Relaxed crystal structures

CuScO2 (R-3m), relaxed in PBEsol:
{"group": "R-3m", "cell": {"a": 3.202, "c": 16.933}, "sites": [["Cu", "3a", 0, 0, 0], ["Sc", "3b", 0, 0, 0.5], ["O", "6c", 0, 0, 0.107]]}
